Relaxed point defects in BaN6 (P21/m)

Each is one defect in a periodic cell, named by the atoms that it adds and removes. Nearby atoms may have rearranged, and its site needn't be the most stable one. Unless it was free, the lattice is the bulk crystal's, which may come from another functional.

One interstitial H atom (Ba8HN48, charge +1), loosely relaxed in r2SCAN:
57
Lattice="8.7352 0 5.4194 0.8982 8.7777 -5.3763 -0.8982 8.7777 5.3763" pbc="T T T"
N 1.615 7.637 -3.032
N 1.337 7.677 -1.894
N 1.409 12.074 -1.93
N 3.513 9.9 -1.631
N 3.505 5.466 -1.513
N 4.684 9.933 -1.492
N 5.863 9.968 -1.363
N 1.125 12.073 -0.78
N 1.125 3.313 -0.716
N 1.03 7.721 -0.75
N 8.566 9.822 0.776
Ba 1.85 1.047 0.887
Ba 1.88 5.579 0.91
Ba 2.002 9.894 0.927
Ba 1.995 14.255 0.921
N 3.94 3.511 1.222
N 3.833 7.68 1.204
N 3.888 12.076 1.205
N 4.97 3.065 1.429
N 4.998 7.688 1.4
N 5.049 12.073 1.415
N 6.164 7.698 1.598
N 6.213 12.069 1.627
N 8.263 5.429 1.916
N 8.288 9.832 1.93
N 0.768 3.296 2.3
N 0.735 7.733 2.364
N 0.772 12.079 2.365
N 7.965 5.424 3.052
N 8.039 9.842 3.074
N 8 14.308 3.065
N 0.449 7.683 3.499
N 0.51 12.086 3.507
N 2.608 5.475 3.775
N 2.584 9.914 3.866
N 3.771 5.439 3.977
N 3.754 9.915 4.033
N 3.764 14.205 4.09
N 4.938 5.403 4.173
N 4.926 9.921 4.197
N 4.925 14.164 4.324
Ba 6.887 12.054 4.449
Ba 6.763 7.693 4.455
Ba 6.755 16.433 4.499
Ba 6.898 3.315 4.628
N 0.132 7.633 4.641
N 7.678 5.564 6.156
N 7.764 9.892 6.169
N 7.686 14.216 6.151
N 2.93 7.727 6.575
N 4.091 7.806 6.776
N 5.254 7.896 6.98
N 5.231 11.481 6.975
N 7.377 5.549 7.303
N 7.482 9.884 7.319
H 5.262 10.513 7.366
N 7.183 9.886 8.458

One interstitial H atom (Ba8HN48, charge -1), loosely relaxed in r2SCAN:
57
Lattice="8.7352 0 5.4194 0.8982 8.7777 -5.3763 -0.8982 8.7777 5.3763" pbc="T T T"
N 1.6 7.715 -3.014
N 1.343 7.723 -1.868
N 1.343 12.024 -1.868
N 3.425 5.492 -1.561
N 3.545 9.874 -1.569
N 4.702 9.874 -1.324
N 5.857 9.874 -1.076
N 1.062 3.267 -0.709
N 1.064 7.731 -0.717
N 1.065 12.014 -0.718
N 8.582 9.875 0.806
Ba 1.873 5.481 0.924
Ba 2.063 9.883 0.943
Ba 1.885 14.252 0.927
Ba 2.064 1.1 0.951
N 3.861 7.519 1.151
N 3.858 12.228 1.153
N 3.802 3.402 1.261
N 5.024 7.526 1.37
N 5.021 12.222 1.372
N 4.95 3.485 1.536
N 6.181 7.546 1.597
N 6.178 12.202 1.598
N 6.097 3.557 1.795
N 8.271 9.875 1.95
N 8.294 5.483 2.004
N 0.702 3.255 2.362
N 0.781 7.686 2.394
N 0.783 12.063 2.393
N 4.765 9.871 3.097
N 7.992 9.875 3.089
N 8.061 5.536 3.152
N 8.06 14.217 3.152
N 0.481 7.695 3.525
N 3.658 9.874 3.501
N 0.484 12.055 3.524
N 2.529 5.478 3.812
N 2.531 9.877 3.879
N 3.689 5.5 4.039
N 3.687 14.248 4.043
N 4.849 5.524 4.268
N 4.846 14.226 4.272
Ba 6.818 3.327 4.549
Ba 6.614 7.832 4.6
Ba 6.627 11.903 4.597
Ba 6.834 16.419 4.556
N 0.161 7.705 4.668
H 5.391 9.876 5.586
N 7.652 5.55 6.222
N 7.65 14.205 6.221
N 7.976 9.876 6.276
N 2.903 7.572 6.634
N 4.051 7.491 6.912
N 5.198 7.422 7.172
N 7.396 5.494 7.381
N 7.531 9.876 7.372
N 7.087 9.876 8.459

One interstitial H atom (Ba8HN48, atomic moments summing to 0.6 μB), loosely relaxed in r2SCAN:
57
Lattice="8.7352 0 5.4194 0.8982 8.7777 -5.3763 -0.8982 8.7777 5.3763" pbc="T T T"
N 1.636 7.71 -3.045
N 1.37 7.709 -1.903
N 1.369 12.087 -1.881
N 3.516 9.895 -1.561
N 4.676 9.855 -1.344
N 5.838 9.819 -1.129
N 1.078 7.709 -0.754
N 1.067 3.317 -0.738
N 1.066 12.084 -0.735
N 8.607 9.902 0.784
Ba 1.995 1.15 0.935
Ba 1.941 5.534 0.915
Ba 1.984 9.902 0.925
Ba 1.962 14.271 0.936
N 3.891 3.566 1.109
N 3.871 7.721 1.214
N 3.863 12.097 1.212
N 4.681 2.704 1.4
N 5.037 7.694 1.407
N 5.029 12.088 1.414
N 6.202 7.668 1.603
N 6.192 12.08 1.619
N 8.28 5.459 1.925
N 8.308 9.903 1.932
N 0.75 3.312 2.356
N 0.756 7.707 2.36
N 0.755 12.092 2.354
N 8.003 5.456 3.066
N 8.037 9.903 3.073
N 8.019 14.256 3.079
N 0.493 7.702 3.503
N 0.476 12.094 3.494
N 2.598 5.498 3.809
N 2.592 9.894 3.815
N 2.596 14.309 3.799
N 3.759 5.501 4.025
N 3.765 9.848 3.953
N 3.76 14.306 3.994
N 4.939 9.807 4.084
N 4.922 5.503 4.242
N 4.927 14.299 4.188
Ba 6.789 3.297 4.49
Ba 6.831 7.674 4.47
Ba 6.765 12.064 4.522
Ba 6.844 16.449 4.508
N 0.203 7.701 4.653
N 7.674 5.493 6.162
N 7.764 9.865 6.165
N 7.685 14.243 6.156
N 2.974 7.681 6.589
N 4.137 7.74 6.788
N 5.301 7.804 6.988
N 5.094 11.5 6.977
H 5.312 10.526 7.208
N 7.384 5.487 7.312
N 7.496 9.867 7.319
N 7.226 9.877 8.462
